Relaxed structures from a DFT study of an N dangling bond (backed by two Si) near the interface of Si3N4 on the polar faces of GaN

They can include metastable forms and reference structures, such as a clean host or a free molecule. Learned potentials proposed many of the starting structures, and made any amorphous part.

A reaction's end (Ga75H22N146Si50, charge +1), relaxed in r2SCAN:
293
Lattice="11.4786 0 0 -0.4415 11.4701 0 -0.2932 -0.2245 23.9293" pbc="T T T"
H 9.084 0.838 0.038
H 7.334 10.252 0.026
N 10.014 1.174 0.367
N 0.033 6.616 0.547
N 9.177 4.425 0.682
N 1.653 0.421 0.82
N 6.985 1.974 0.814
N 3.817 2.708 0.83
N 0.722 3.534 0.821
N 6.121 4.979 0.763
N 2.164 8.853 0.827
N 10.548 9.604 0.796
N 4.295 11.091 0.771
N 3.043 5.767 0.854
N 8.297 7.363 0.926
N 5.254 8.074 0.887
N 7.429 10.399 1.021
Ga 8.674 2.598 1.321
Ga 6.524 0.27 1.444
Ga 3.361 0.893 1.444
Ga 0.46 1.691 1.418
Ga 5.666 3.173 1.411
Ga 10.945 4.878 1.424
Ga 4.737 6.256 1.414
Ga 1.78 7.026 1.371
Ga 10.136 7.807 1.36
Ga 0.843 10.165 1.396
Ga 9.249 10.844 1.444
Ga 2.574 4.082 1.465
Ga 7.826 5.576 1.463
Ga 3.912 9.336 1.488
Ga 6.978 8.605 1.567
N 0.34 1.735 3.348
N 8.787 2.513 3.292
N 10.96 4.828 3.339
N 10.099 7.839 3.317
N 6.527 0.191 3.395
N 3.458 0.941 3.392
N 5.639 3.257 3.367
N 2.554 3.995 3.401
N 7.865 5.549 3.379
N 4.804 6.312 3.379
N 1.686 7.086 3.35
N 3.904 9.361 3.405
N 0.808 10.118 3.363
N 9.218 10.923 3.357
N 6.992 8.608 3.465
Ga 1.679 0.437 4.01
Ga 10.076 1.239 4.019
Ga 6.991 1.992 3.973
Ga 3.887 2.728 4.031
Ga 0.793 3.515 4.016
Ga 9.204 4.281 4.005
Ga 6.09 5.027 4.025
Ga 3.016 5.801 3.989
Ga -0.055 6.597 4.026
Ga 8.342 7.332 4.028
Ga 2.121 8.855 4.027
Ga 10.541 9.623 4.015
Ga 7.43 10.417 4.035
Ga 5.217 8.076 4.063
Ga 4.334 11.154 4.055
N 6.999 1.984 5.933
N 9.209 4.275 5.942
N 3.015 5.8 5.946
N 1.68 0.453 5.966
N 10.086 1.222 5.965
N 3.893 2.738 5.975
N 0.802 3.506 5.958
N 6.108 5.03 5.96
N -0.071 6.578 5.965
N 8.338 7.342 5.961
N 5.22 8.092 5.99
N 2.125 8.872 5.97
N 10.527 9.64 5.954
N 7.445 10.411 5.971
N 4.335 11.158 5.994
Ga 6.549 0.207 6.611
Ga 3.441 0.963 6.63
Ga 0.374 1.729 6.639
Ga 8.754 2.492 6.598
Ga 5.664 3.242 6.598
Ga 2.572 4.02 6.608
Ga 10.975 4.787 6.604
Ga 7.875 5.552 6.574
Ga 4.777 6.296 6.605
Ga 1.708 7.082 6.6
Ga 10.098 7.869 6.616
Ga 6.996 8.619 6.588
Ga 3.89 9.369 6.617
Ga 0.808 10.145 6.638
Ga 9.21 10.907 6.623
N 8.755 2.496 8.542
N 5.662 3.235 8.543
N 10.99 4.788 8.548
N 7.876 5.564 8.504
N 4.785 6.287 8.546
N 1.715 7.086 8.536
N 6.994 8.624 8.524
N 6.543 0.193 8.564
N 3.442 0.965 8.579
N 0.386 1.726 8.602
N 2.574 4.016 8.56
N 10.107 7.901 8.557
N 3.89 9.356 8.55
N 0.816 10.147 8.599
N 9.212 10.907 8.574
Ga 9.202 4.3 9.134
Ga -0.055 6.599 9.146
Ga 8.331 7.352 9.129
Ga 5.231 8.08 9.145
Ga 10.083 1.226 9.203
Ga 6.988 1.978 9.194
Ga 3.894 2.749 9.223
Ga 6.125 5.015 9.161
Ga 3.011 5.798 9.203
Ga 2.134 8.855 9.228
Ga 7.44 10.395 9.193
Ga 4.314 11.139 9.183
Ga 1.705 0.441 9.294
Ga 0.831 3.512 9.251
Ga 10.543 9.678 9.292
N 8.346 7.376 11.039
N 10.063 1.242 11.138
N 9.198 4.341 11.053
N 6.142 4.983 11.108
N 3.006 5.8 11.144
N -0.057 6.633 11.061
N 5.247 8.046 11.076
N 4.276 11.092 11.114
N 6.992 1.96 11.156
N 3.896 2.756 11.173
N 0.828 3.526 11.243
N 2.148 8.829 11.178
N 7.43 10.393 11.156
N 1.718 0.429 11.272
N 10.555 9.742 11.318
Ga 6.476 0.154 11.713
Ga 8.773 2.564 11.697
Ga 10.96 4.866 11.656
Ga 7.87 5.622 11.718
Ga 4.798 6.251 11.703
Ga 10.094 7.896 11.733
Ga 7 8.587 11.704
Ga 5.668 3.217 11.776
Ga 1.678 7.048 11.817
Ga 3.933 9.281 11.753
Ga 3.492 0.964 11.869
Ga 0.349 1.711 11.858
Ga 2.605 4.051 11.925
Ga 9.127 10.999 11.87
Ga 0.932 10.101 12.007
H 3.778 1.124 13.448
H 0.2 1.524 13.395
N 6.106 -0.012 13.543
N 8.945 2.951 13.547
N 10.796 5.197 13.587
N 8.084 5.775 13.633
N 5.019 6.1 13.596
N 10.004 7.818 13.629
N 6.99 8.283 13.592
N 1.409 7.119 13.74
N 4.068 8.675 13.741
N 2.958 4.274 13.796
N 9.03 -0.011 13.925
N 5.586 3.133 13.861
N 1.587 9.807 13.944
H -0.01 4.534 14.002
H 6.559 3.382 14.08
Si 9.151 4.571 14.081
Si 8.407 7.418 14.145
H 4.27 9.614 14.121
Si 5.503 7.606 14.19
Si 4.565 4.647 14.349
Si -0.212 6.833 14.262
H 0.454 2.667 14.444
Si 2.394 8.327 14.475
H 9.331 10.961 14.47
Si 5.603 1.325 14.565
Si 6.965 11.167 14.61
Si 8.838 1.71 14.701
N 0.561 3.396 15.155
Si 0.917 10.596 15.231
N 7.26 1.367 15.273
Si 2.184 3.904 15.264
N 1.541 0.804 15.48
N 10.689 10.641 15.644
N 9.205 4.322 15.749
N 3.381 2.74 15.846
N 4.664 0.456 15.898
N 10.104 1.832 15.895
N 5.701 7.642 15.902
N 8.476 7.854 15.852
N 6.597 10.168 15.922
N -0.379 6.783 16.013
N 4.723 4.836 16.08
Si -0.085 0.805 16.238
Si 10.618 3.457 16.168
N 2.813 8.035 16.167
Si 3.033 1.176 16.267
H 9.046 5.115 16.357
N 1.962 5.25 16.399
Si 7.045 8.581 16.431
Si 9.813 7.58 16.889
Si 4.385 7.925 16.896
N 1.303 10.031 16.879
Si 5.277 10.861 16.906
Si 4.556 3.345 16.971
H 6.435 2.057 17.053
Si 0.51 5.75 17.149
Si 3.461 5.395 17.193
Si -0.352 10.194 17.265
N 4.256 9.575 17.527
N 11.077 4.21 17.61
Si 2.519 9.166 17.589
N 5.715 2.366 17.714
N 2.603 1.353 17.915
H 6.808 6.056 17.854
N 10.32 8.915 17.923
N -0.127 0.319 17.961
N 9.402 6.439 18.09
N 4.074 6.697 18.1
N 7.094 8.761 18.145
N 6.862 0.119 18.16
N 3.52 4.006 18.195
H 2.058 0.611 18.328
H 8.756 2.149 18.568
N 0.612 6.743 18.59
Si 7.933 6.002 18.801
Si 2.689 2.736 18.916
Si 7.381 10.357 18.857
Si 10.061 3.893 19.039
Si 5.927 1.275 19.136
N 9.629 2.206 19.089
Si 10.367 0.686 19.338
N 8.357 4.434 19.341
N 2.113 8.85 19.328
Si 10.572 6.513 19.371
N 8.991 10.675 19.465
Si 10.123 9.301 19.621
Si 6.506 8.128 19.708
Si 4.282 6.278 19.819
N 4.99 -0.063 19.945
N 1.316 3.041 19.945
Si 1.612 7.271 19.936
N 3.817 2.301 20.115
N 10.929 4.976 20.078
N 5.435 4.9 20.172
N 2.572 5.863 20.274
N 7.506 6.875 20.258
N 9.909 7.781 20.313
N 4.901 7.926 20.269
N 6.646 9.76 20.3
N 6.41 2.467 20.377
Si 7.111 4.046 20.43
N 2.154 0.32 20.491
Si 1.134 4.662 20.601
N -0.02 9.895 20.586
Si 1.724 10.065 20.569
Si 3.786 0.74 20.784
Si 4.898 3.365 20.754
Si 4.784 9.737 20.788
N 11.005 0.966 21.047
Si 1.155 1.613 21.01
H -0.382 10.7 21.104
Si 8.703 7.403 21.467
H 0.166 8.233 21.522
N 0.708 7.37 21.566
N 3.144 9.879 21.668
Si 7.252 10.112 21.891
N 8.35 0.345 22.041
H 7.525 0.957 22.027
N 7.356 4.307 22.174
Si 9.806 1.33 22.287
N 0.774 4.827 22.32
N 8.23 8.794 22.319
N 4.511 3.636 22.412
N 9.544 6.046 22.368
N 5.538 10.159 22.394
N 4.078 0.939 22.466
N 1.666 2.292 22.519
N 10.106 3.053 22.484
H 5.485 6.126 22.567
Si -0.159 6.24 22.645
Si 8.953 4.422 22.829
Si 5.776 4.727 22.94
Si 4.053 10.827 22.946
Si 3.423 2.403 23.034
Si 0.381 3.346 23.023
H 1.924 8.625 23.733
H 10.141 9.391 23.707
H 7.952 7.285 23.844
H 5.002 7.902 23.797

A reaction's end (Ga75H22N146Si50, charge +1), relaxed in r2SCAN:
293
Lattice="11.4786 0 0 -0.4415 11.4701 0 -0.2932 -0.2245 23.9293" pbc="T T T"
H 7.215 10.288 0.014
N 10.149 1.216 0.426
N 0.03 6.625 0.545
N 9.18 4.399 0.686
N 1.683 0.422 0.822
N 6.974 1.966 0.802
N 3.829 2.71 0.839
N 0.753 3.559 0.832
N 6.129 4.979 0.761
N 2.161 8.851 0.823
N 10.534 9.629 0.777
N 4.294 11.087 0.78
N 3.053 5.771 0.855
N 8.301 7.35 0.922
N 5.26 8.078 0.887
N 7.408 10.402 0.999
Ga 8.816 2.511 1.26
Ga 10.134 7.834 1.349
Ga 9.231 10.955 1.317
Ga 0.407 1.668 1.351
Ga 5.62 3.229 1.442
Ga 10.956 4.881 1.42
Ga 4.74 6.269 1.415
Ga 1.78 7.025 1.366
Ga 0.836 10.175 1.383
Ga 6.491 0.197 1.479
Ga 3.357 0.895 1.459
Ga 2.565 4.089 1.466
Ga 7.844 5.561 1.464
Ga 3.903 9.325 1.492
Ga 6.995 8.602 1.556
N 8.775 2.493 3.236
N 0.346 1.736 3.325
N 10.961 4.826 3.336
N 1.689 7.085 3.347
N 10.101 7.842 3.307
N 9.212 10.932 3.289
N 6.527 0.206 3.392
N 3.466 0.945 3.401
N 5.656 3.249 3.362
N 2.566 3.998 3.404
N 7.869 5.546 3.377
N 4.81 6.311 3.379
N 3.906 9.362 3.407
N 0.81 10.12 3.353
N 6.996 8.611 3.456
Ga 1.671 0.444 3.993
Ga 10.087 1.227 3.988
Ga 7.007 1.993 3.989
Ga 3.887 2.728 4.037
Ga 0.797 3.503 4
Ga 9.206 4.266 3.98
Ga 6.099 5.034 4.027
Ga 3.018 5.804 3.99
Ga -0.056 6.598 4.019
Ga 8.348 7.334 4.02
Ga 2.114 8.857 4.024
Ga 10.528 9.64 3.977
Ga 7.455 10.419 4.012
Ga 5.223 8.079 4.061
Ga 4.329 11.152 4.063
N 10.086 1.222 5.944
N 7.003 1.984 5.934
N 0.805 3.505 5.949
N 9.209 4.266 5.923
N 3.018 5.801 5.946
N 10.523 9.645 5.931
N 1.682 0.454 5.957
N 3.899 2.739 5.976
N 6.11 5.027 5.958
N -0.071 6.578 5.959
N 8.338 7.34 5.954
N 5.222 8.092 5.988
N 2.125 8.872 5.967
N 7.447 10.412 5.953
N 4.34 11.157 5.996
Ga 6.554 0.202 6.61
Ga 3.44 0.962 6.628
Ga 0.374 1.728 6.627
Ga 8.762 2.489 6.595
Ga 5.667 3.242 6.603
Ga 2.571 4.021 6.605
Ga 10.976 4.784 6.592
Ga 7.881 5.548 6.566
Ga 4.779 6.296 6.605
Ga 1.707 7.082 6.598
Ga 10.099 7.875 6.605
Ga 6.999 8.62 6.581
Ga 3.889 9.366 6.617
Ga 0.804 10.147 6.625
Ga 9.212 10.908 6.612
N 8.756 2.494 8.538
N 5.664 3.234 8.545
N 10.989 4.787 8.539
N 7.878 5.561 8.498
N 4.786 6.285 8.546
N 1.715 7.085 8.535
N 10.107 7.902 8.549
N 6.994 8.625 8.519
N 6.545 0.192 8.561
N 3.442 0.964 8.576
N 0.385 1.724 8.594
N 2.574 4.015 8.558
N 3.889 9.354 8.55
N 0.814 10.146 8.591
N 9.212 10.907 8.567
Ga 9.203 4.299 9.133
Ga -0.056 6.598 9.141
Ga 8.333 7.351 9.124
Ga 5.232 8.08 9.145
Ga 10.084 1.224 9.201
Ga 6.991 1.976 9.195
Ga 3.894 2.747 9.223
Ga 0.83 3.511 9.245
Ga 6.127 5.015 9.162
Ga 3.011 5.797 9.203
Ga 2.131 8.856 9.226
Ga 7.442 10.394 9.193
Ga 4.314 11.138 9.182
Ga 1.704 0.439 9.288
Ga 10.543 9.677 9.288
N 8.344 7.374 11.036
N 10.063 1.24 11.137
N 9.197 4.338 11.053
N 6.141 4.982 11.109
N 3.005 5.799 11.146
N -0.06 6.632 11.059
N 5.245 8.044 11.077
N 4.276 11.091 11.114
N 6.993 1.958 11.158
N 3.895 2.754 11.174
N 0.827 3.524 11.239
N 2.145 8.829 11.18
N 7.429 10.392 11.157
N 1.716 0.426 11.267
N 10.553 9.74 11.316
Ga 6.476 0.152 11.718
Ga 8.774 2.562 11.701
Ga 10.96 4.865 11.656
Ga 7.87 5.62 11.719
Ga 4.796 6.249 11.707
Ga 10.092 7.894 11.734
Ga 6.999 8.584 11.706
Ga 5.667 3.215 11.778
Ga 1.675 7.047 11.819
Ga 3.931 9.279 11.754
Ga 3.489 0.961 11.868
Ga 0.35 1.709 11.856
Ga 2.603 4.05 11.927
Ga 9.127 10.997 11.872
Ga 0.929 10.101 12.011
H 3.764 1.116 13.448
H 0.207 1.52 13.394
N 6.105 -0.013 13.549
N 8.947 2.946 13.553
N 10.795 5.195 13.588
N 8.083 5.772 13.634
N 5.015 6.097 13.602
N 10 7.816 13.632
N 6.986 8.279 13.595
N 1.405 7.12 13.742
N 4.061 8.675 13.745
N 2.953 4.268 13.801
N 9.029 -0.013 13.933
N 5.582 3.128 13.866
H -0.012 4.531 14.005
N 1.571 9.809 13.958
H 6.554 3.378 14.086
Si 9.15 4.568 14.084
H 4.266 9.613 14.125
Si 8.403 7.415 14.15
Si 5.499 7.604 14.195
Si -0.216 6.831 14.267
Si 4.56 4.643 14.355
H 0.448 2.658 14.453
Si 2.387 8.329 14.481
H 9.328 10.959 14.481
Si 5.602 1.322 14.574
Si 6.963 11.164 14.618
Si 8.837 1.707 14.711
N 0.554 3.393 15.158
Si 0.9 10.593 15.249
N 7.258 1.364 15.281
Si 2.178 3.898 15.269
N 1.527 0.801 15.504
N 10.675 10.64 15.675
N 9.204 4.323 15.752
N 4.66 0.452 15.906
N 10.097 1.83 15.914
N 3.373 2.733 15.854
N 5.697 7.639 15.908
N 8.472 7.85 15.86
N 6.594 10.164 15.929
N -0.383 6.781 16.019
N 4.716 4.827 16.088
Si 10.614 3.455 16.175
N 2.808 8.033 16.173
Si -0.097 0.801 16.275
Si 3.025 1.169 16.279
H 9.043 5.114 16.36
N 1.957 5.245 16.404
Si 7.042 8.578 16.442
Si 9.809 7.577 16.899
Si 4.38 7.92 16.902
N 1.294 10.024 16.894
Si 5.273 10.854 16.913
Si 4.546 3.337 16.981
H 6.43 2.056 17.067
Si 3.454 5.387 17.201
Si 0.504 5.745 17.155
Si -0.359 10.192 17.294
N 4.253 9.569 17.535
N 11.073 4.202 17.618
Si 2.515 9.162 17.599
N 5.707 2.361 17.727
N 2.601 1.343 17.931
H 6.807 6.045 17.859
N 10.312 8.908 17.94
N -0.135 0.312 18
N 9.399 6.433 18.097
N 4.072 6.689 18.105
N 6.857 0.111 18.171
N 3.51 3.998 18.205
N 7.091 8.757 18.158
H 2.041 0.608 18.335
H 8.787 2.125 18.569
N 0.61 6.737 18.597
Si 7.931 5.992 18.807
Si 2.681 2.726 18.932
Si 7.379 10.352 18.875
Si 5.917 1.262 19.14
N 9.637 2.197 19.126
Si 10.064 3.881 19.054
N 8.357 4.423 19.344
N 2.112 8.846 19.339
Si 10.37 0.679 19.408
Si 10.57 6.507 19.378
N 8.985 10.667 19.491
Si 10.115 9.293 19.638
Si 6.508 8.123 19.722
Si 4.28 6.269 19.823
Si 1.611 7.264 19.943
N 4.985 -0.075 19.959
N 1.31 3.026 19.966
N 3.822 2.293 20.124
N 10.928 4.97 20.084
N 5.44 4.885 20.181
N 2.573 5.856 20.281
N 7.502 6.862 20.266
N 9.905 7.771 20.325
N 4.9 7.916 20.279
N 6.644 9.756 20.321
N 6.419 2.444 20.393
Si 7.119 4.028 20.436
N 2.151 0.315 20.519
Si 1.13 4.652 20.61
N -0.027 9.889 20.598
Si 1.716 10.059 20.581
Si 3.784 0.733 20.797
Si 4.904 3.353 20.763
Si 4.781 9.724 20.801
Si 1.137 1.598 21.046
N 10.996 0.947 21.128
H -0.388 10.698 21.117
Si 8.699 7.387 21.478
H 0.167 8.23 21.526
N 0.709 7.366 21.569
H 7.636 0.934 21.671
N 3.135 9.867 21.68
Si 7.255 10.101 21.922
N 8.348 0.322 22.094
N 7.362 4.279 22.187
N 0.776 4.827 22.323
N 8.215 8.767 22.336
N 4.531 3.62 22.427
N 9.544 6.031 22.372
N 5.526 10.138 22.41
N 4.098 0.937 22.481
Si 9.8 1.268 22.476
N 1.678 2.297 22.538
N 10.116 3.036 22.52
H 5.498 6.132 22.565
Si -0.159 6.236 22.648
Si 8.972 4.403 22.833
Si 5.783 4.733 22.935
Si 3.417 2.399 23.043
Si 0.382 3.351 23.039
Si 4.038 10.808 22.952
H 6.605 1.692 23.713
H 1.924 8.621 23.73
H 10.168 9.386 23.685
H 7.956 7.278 23.84
H 5.001 7.909 23.796

A reaction's end (Ga75H22N146Si50, charge +1), relaxed in r2SCAN:
293
Lattice="11.4786 0 0 -0.4415 11.4701 0 -0.2932 -0.2245 23.9293" pbc="T T T"
H 7.251 10.266 0.023
N 10.16 1.229 0.445
N 0.031 6.625 0.54
N 9.178 4.401 0.688
N 1.688 0.429 0.831
N 6.999 1.955 0.766
N 3.84 2.707 0.849
N 0.763 3.564 0.84
N 6.127 4.974 0.774
N 2.168 8.853 0.83
N 10.541 9.632 0.782
N 4.3 11.09 0.782
N 3.058 5.771 0.853
N 8.303 7.352 0.927
N 5.266 8.074 0.897
N 7.42 10.397 1.009
Ga 8.739 2.497 1.268
Ga 9.237 10.964 1.327
Ga 0.407 1.674 1.366
Ga 5.698 3.156 1.419
Ga 10.95 4.872 1.427
Ga 4.743 6.263 1.431
Ga 1.785 7.025 1.368
Ga 10.135 7.838 1.354
Ga 0.843 10.18 1.39
Ga 6.531 0.266 1.454
Ga 3.367 0.893 1.472
Ga 2.584 4.088 1.477
Ga 7.847 5.562 1.471
Ga 3.916 9.333 1.497
Ga 6.998 8.608 1.57
N 0.357 1.738 3.337
N 8.794 2.501 3.27
N 10.967 4.829 3.341
N 1.694 7.086 3.349
N 10.107 7.844 3.31
N 9.221 10.935 3.298
N 6.534 0.195 3.398
N 3.473 0.944 3.411
N 5.658 3.253 3.367
N 2.572 4 3.411
N 7.875 5.547 3.383
N 4.814 6.313 3.389
N 3.911 9.361 3.412
N 0.816 10.122 3.36
N 7.002 8.61 3.468
Ga 1.68 0.446 3.999
Ga 10.093 1.234 3.997
Ga 7.014 1.991 3.974
Ga 3.902 2.731 4.035
Ga 0.804 3.506 4.004
Ga 9.211 4.265 3.989
Ga 6.102 5.026 4.026
Ga 3.022 5.805 3.995
Ga -0.051 6.6 4.02
Ga 8.353 7.333 4.024
Ga 2.122 8.859 4.025
Ga 10.533 9.644 3.98
Ga 7.457 10.424 4.012
Ga 5.229 8.081 4.065
Ga 4.345 11.153 4.062
N 7.009 1.985 5.936
N 9.216 4.272 5.935
N 10.53 9.646 5.936
N 1.688 0.456 5.964
N 10.094 1.222 5.956
N 3.904 2.741 5.98
N 0.81 3.508 5.955
N 6.115 5.029 5.963
N 3.022 5.803 5.952
N -0.065 6.581 5.963
N 8.345 7.342 5.96
N 5.227 8.093 5.994
N 2.131 8.874 5.97
N 7.455 10.413 5.96
N 4.345 11.158 6.001
Ga 6.561 0.206 6.605
Ga 3.447 0.963 6.626
Ga 0.381 1.73 6.629
Ga 8.765 2.491 6.591
Ga 5.674 3.242 6.599
Ga 2.578 4.021 6.605
Ga 10.981 4.787 6.594
Ga 7.885 5.551 6.567
Ga 4.785 6.298 6.604
Ga 1.713 7.085 6.598
Ga 10.105 7.876 6.604
Ga 7.005 8.623 6.58
Ga 3.895 9.369 6.616
Ga 0.81 10.149 6.625
Ga 9.217 10.91 6.613
N 8.761 2.496 8.541
N 5.669 3.236 8.547
N 10.994 4.79 8.544
N 7.882 5.565 8.502
N 4.79 6.288 8.549
N 1.719 7.088 8.537
N 6.999 8.626 8.521
N 6.549 0.194 8.563
N 3.447 0.966 8.58
N 0.391 1.727 8.6
N 2.579 4.017 8.561
N 10.111 7.904 8.552
N 3.894 9.356 8.553
N 0.819 10.149 8.595
N 9.217 10.909 8.571
Ga 9.207 4.3 9.13
Ga -0.052 6.6 9.139
Ga 8.337 7.354 9.122
Ga 5.237 8.082 9.141
Ga 10.089 1.227 9.198
Ga 6.996 1.978 9.191
Ga 3.899 2.75 9.219
Ga 0.835 3.513 9.244
Ga 6.131 5.017 9.158
Ga 3.015 5.799 9.199
Ga 2.136 8.859 9.223
Ga 7.446 10.396 9.188
Ga 4.32 11.141 9.178
Ga 1.71 0.443 9.287
Ga 10.548 9.679 9.283
N 8.348 7.378 11.037
N 10.067 1.243 11.138
N 9.2 4.34 11.054
N 6.145 4.986 11.109
N 3.008 5.801 11.145
N -0.057 6.635 11.059
N 5.249 8.047 11.078
N 4.28 11.094 11.115
N 6.996 1.959 11.159
N 3.899 2.757 11.175
N 0.83 3.527 11.242
N 2.148 8.833 11.181
N 7.433 10.394 11.157
N 1.723 0.431 11.274
N 10.558 9.743 11.317
Ga 6.48 0.153 11.713
Ga 8.777 2.564 11.697
Ga 10.963 4.868 11.65
Ga 7.874 5.623 11.713
Ga 4.8 6.251 11.701
Ga 10.095 7.899 11.729
Ga 7.002 8.588 11.701
Ga 3.934 9.282 11.746
Ga 5.673 3.219 11.771
Ga 1.679 7.05 11.812
Ga 3.497 0.966 11.864
Ga 0.353 1.713 11.856
Ga 2.606 4.052 11.921
Ga 9.131 10.999 11.862
Ga 0.93 10.105 12.005
H 0.205 1.524 13.394
N 6.105 -0.015 13.547
H 3.803 1.132 13.452
N 8.946 2.95 13.552
N 10.796 5.199 13.586
N 8.083 5.776 13.632
N 5.014 6.099 13.6
N 10.002 7.821 13.63
N 6.987 8.283 13.595
N 1.408 7.12 13.738
N 4.061 8.676 13.744
N 2.956 4.265 13.8
N 9.025 -0.007 13.934
N 5.584 3.134 13.866
H -0.01 4.535 13.998
N 1.57 9.811 13.961
H 6.557 3.382 14.086
Si 9.152 4.572 14.077
Si 8.405 7.418 14.143
H 4.267 9.617 14.118
Si 5.499 7.606 14.188
Si 4.562 4.644 14.349
Si -0.213 6.835 14.258
H 0.445 2.657 14.444
Si 2.386 8.331 14.475
H 9.324 10.964 14.479
Si 5.594 1.324 14.559
Si 6.962 11.169 14.615
Si 8.83 1.71 14.707
N 0.554 3.389 15.153
Si 0.893 10.591 15.25
N 7.25 1.368 15.281
Si 2.176 3.897 15.261
N 1.519 0.8 15.503
N 9.206 4.33 15.748
N 10.669 10.64 15.681
N 4.659 0.459 15.908
N 10.089 1.833 15.914
N 3.371 2.731 15.857
N 5.696 7.639 15.904
N 8.475 7.855 15.856
N 6.592 10.164 15.925
N -0.376 6.79 16.013
N 4.714 4.827 16.087
Si 10.613 3.455 16.166
N 2.802 8.033 16.17
Si -0.107 0.803 16.274
Si 3.019 1.165 16.271
H 9.063 5.131 16.347
N 1.952 5.244 16.397
Si 7.042 8.577 16.434
Si 9.818 7.59 16.887
Si 4.375 7.924 16.89
N 1.289 10.028 16.899
Si 5.265 10.846 16.895
Si 4.54 3.341 16.978
H 6.45 2.095 17.108
Si 0.501 5.747 17.149
Si 3.447 5.389 17.192
Si -0.362 10.199 17.3
N 4.248 9.568 17.531
N 11.071 4.199 17.613
Si 2.509 9.159 17.596
N 5.713 2.388 17.759
H 6.818 6.054 17.8
N 2.597 1.333 17.925
N 10.304 8.916 17.944
N -0.147 0.317 18.006
N 9.416 6.435 18.078
N 4.067 6.691 18.095
N 6.831 0.105 18.166
N 3.501 4.002 18.204
N 7.088 8.752 18.154
H 2.025 0.604 18.324
H 8.772 2.125 18.569
N 0.611 6.734 18.594
Si 7.94 6.003 18.75
Si 2.685 2.715 18.921
Si 7.361 10.35 18.876
Si 10.052 3.88 19.041
Si 5.838 1.226 19.106
N 9.622 2.199 19.126
N 8.336 4.431 19.312
N 2.109 8.844 19.34
Si 10.356 0.682 19.415
Si 10.572 6.502 19.375
N 8.965 10.671 19.513
Si 10.103 9.291 19.643
Si 6.503 8.11 19.714
Si 4.256 6.286 19.805
Si 1.603 7.264 19.945
N 4.978 -0.091 19.964
N 3.905 2.256 20.048
N 1.348 3.021 19.985
N 5.433 4.875 20.145
N 10.924 4.958 20.074
N 7.49 6.823 20.236
N 2.573 5.857 20.279
N 9.889 7.762 20.315
N 4.897 7.903 20.279
N 6.633 9.739 20.317
N 6.446 2.46 20.422
Si 7.101 4.181 20.442
N 2.141 0.32 20.51
Si 1.125 4.646 20.613
N -0.034 9.886 20.599
Si 1.71 10.057 20.582
Si 3.773 0.716 20.803
Si 4.844 3.398 20.777
Si 4.776 9.707 20.816
N 10.98 0.939 21.131
Si 1.124 1.591 21.059
H -0.396 10.693 21.121
H 6.815 1.968 21.238
Si 8.693 7.354 21.469
H 0.157 8.222 21.519
N 0.697 7.358 21.558
N 3.133 9.879 21.677
Si 7.251 10.076 21.916
N 8.342 0.291 22.18
N 7.35 4.296 22.179
N 0.776 4.822 22.32
N 8.186 8.723 22.314
N 4.493 3.635 22.418
N 9.542 6.012 22.358
N 5.524 10.134 22.407
N 4.096 0.944 22.468
Si 9.811 1.255 22.515
N 1.673 2.288 22.545
N 10.121 3.031 22.524
H 5.476 6.106 22.553
Si -0.162 6.23 22.655
H 7.65 0.692 22.833
Si 8.973 4.388 22.85
Si 5.772 4.723 22.972
Si 4.048 10.82 22.969
Si 3.408 2.385 23.07
Si 0.381 3.35 23.052
H 1.931 8.627 23.738
H 10.183 9.395 23.69
H 7.953 7.283 23.846
H 5.01 7.902 23.807
